Relaxed structures from a DFT study of the aqueous cleavage of the Si-O bond of SiF3-OSi(OH)3 (a cluster model of SiO2) by HF2⁻ with NH4⁺; 3 further explicit waters, its parts already together

They can include metastable forms and fragments. Learned potentials proposed many of the starting structures.

The reactants' complex (5 F, 14 H, 1 N, 7 O and 2 Si atoms, singlet), relaxed in B3LYP-D4 in a continuum of water:
29
pbc="F F F"
O 0.238 -1.383 0.332
Si -1.258 -1.036 0.901
O -1.25 -1.02 2.517
O -2.412 -2.066 0.439
O -1.625 0.473 0.31
Si -1.2 1.914 -0.17
F 0.333 2.235 0.074
F -1.499 2.156 -1.707
F -2.01 3.031 0.615
F 0.62 -0.238 -1.936
F -1.057 -0.766 -3.453
N 2.808 1.068 -1.031
O -3.001 -2.172 -2.153
O 0.452 0.844 3.419
O 2.321 -0.022 1.565
H 0.438 -1.031 -0.583
H -0.641 -0.361 2.953
H -2.646 -2.121 -0.532
H -0.304 -0.517 -2.787
H 1.994 0.634 -1.524
H -3.845 -1.73 -2.334
H 2.751 2.089 -1.09
H 2.77 0.764 -0.033
H 1.239 0.617 2.869
H -2.33 -1.653 -2.65
H 3.686 0.755 -1.458
H 0.747 0.763 4.338
H 3.025 -0.585 1.922
H 1.653 -0.641 1.187

An intermediate (5 F, 14 H, 1 N, 7 O and 2 Si atoms, singlet), relaxed in B3LYP-D4 in a continuum of water:
29
pbc="F F F"
O -1.19 -3.049 -1.705
Si -0.353 -1.681 -1.386
O -0.921 -0.602 -2.451
O 1.274 -1.933 -1.532
O -0.547 -1.127 0.129
Si -0.312 -1.577 1.694
F -1.533 -2.23 2.553
F 0.232 -3.118 1.287
F 1.105 -1.26 2.434
F -0.518 1.836 -1.729
F -0.865 -0.019 2.215
N -2.331 1.43 0.207
O 0.714 2.223 2.114
O 1.474 2.086 -0.358
O 2.923 -0.04 -0.42
H -0.955 -3.852 -1.215
H -0.752 0.362 -2.249
H 1.617 -2.268 -2.375
H -2.727 2.296 0.589
H -3.092 0.851 -0.165
H 1.161 2.17 0.608
H -1.847 0.909 0.956
H -1.647 1.651 -0.563
H 0.14 1.441 2.25
H 0.153 2.991 2.303
H 2.052 1.243 -0.414
H 0.625 1.968 -0.969
H 2.402 -0.763 -0.842
H 3.717 0.063 -0.967

An intermediate (5 F, 14 H, 1 N, 7 O and 2 Si atoms, singlet), relaxed in B3LYP-D4 in a continuum of water:
29
pbc="F F F"
O -0.754 0.646 -2.279
Si -1.008 -0.731 -1.394
O -0.086 -1.882 -2.139
O -2.585 -1.18 -1.446
O -0.509 -0.398 0.077
Si -0.957 -0.643 1.742
F -0.012 -2.087 1.795
F -2.347 -1.542 1.285
F -1.356 -0.865 3.375
F 0.428 0.271 2.228
F -1.892 0.811 1.731
N 2.04 -1.957 -0.081
O 2.234 0.935 0.407
O -0.973 3.121 0.793
O 0.681 2.434 -0.994
H -0.725 0.6 -3.247
H -0.435 -2.785 -2.194
H -2.923 -1.391 -0.553
H 2.848 -2.584 -0.021
H 1.366 -2.139 0.69
H -0.005 2.764 -0.28
H 1.541 -2.093 -0.975
H 2.341 -0.968 -0.011
H 1.614 0.74 1.154
H 3.01 1.364 0.801
H -1.729 3.619 0.447
H -1.346 2.275 1.145
H 0.17 1.79 -1.576
H 1.368 1.873 -0.478

An intermediate (5 F, 14 H, 1 N, 7 O and 2 Si atoms, singlet), relaxed in B3LYP-D4 in a continuum of water:
29
pbc="F F F"
O -0.73 0.167 -3.07
Si -0.798 -0.653 -1.666
O 0.709 -1.245 -1.522
O -1.946 -1.799 -1.621
O -1.139 0.416 -0.423
Si -2.135 0.223 1.223
F -0.811 0.971 1.98
F -1.369 -1.287 1.41
F -2.977 0.056 2.652
F -2.8 1.721 0.881
F -3.341 -0.549 0.308
N 1.891 0.278 1.59
O 1.05 -2.372 0.892
O 0.239 2.545 -0.68
O 2.437 0.974 -1.135
H -1.532 0.589 -3.413
H 0.917 -1.754 -0.693
H -2.676 -1.623 -0.992
H 0.939 0.644 1.777
H 2.526 0.539 2.35
H 0.333 3.039 0.149
H 2.238 0.651 0.684
H 1.827 -0.753 1.51
H 1.231 -3.312 1.043
H 0.146 -2.203 1.231
H 1.131 2.166 -0.866
H -0.621 1.311 -0.473
H 3.242 1.107 -1.657
H 2.018 0.153 -1.469

The products' complex (5 F, 14 H, 1 N, 7 O and 2 Si atoms, singlet), relaxed in B3LYP-D4 in a continuum of water:
29
pbc="F F F"
O -1.848 0.174 2.368
Si -0.305 -0.217 2.017
O 0.349 1.085 1.241
O 0.391 -0.491 3.471
O -0.149 -1.561 1.108
Si 3.262 -1.103 0.026
F 2.265 -1.829 -1.034
F 2.482 0.381 -0.335
F 4.656 -0.499 -0.541
F 2.893 -0.856 1.594
F 3.973 -2.56 0.401
N 0.258 0.467 -2.219
O -1.166 2.39 -0.652
O -1.595 -1.403 -1.188
O -3.11 0.573 -0.038
H -2.435 0.337 1.59
H 1.172 0.931 0.736
H 1.326 -0.745 3.478
H 1.153 0.358 -1.72
H -0.211 1.327 -1.873
H -2.312 -0.797 -0.881
H -0.364 -0.339 -2.001
H 0.427 0.529 -3.228
H -1.207 3.357 -0.615
H -0.62 2.104 0.119
H -0.624 -1.589 0.24
H -2.03 -2.181 -1.568
H -4.044 0.802 -0.158
H -2.587 1.356 -0.34
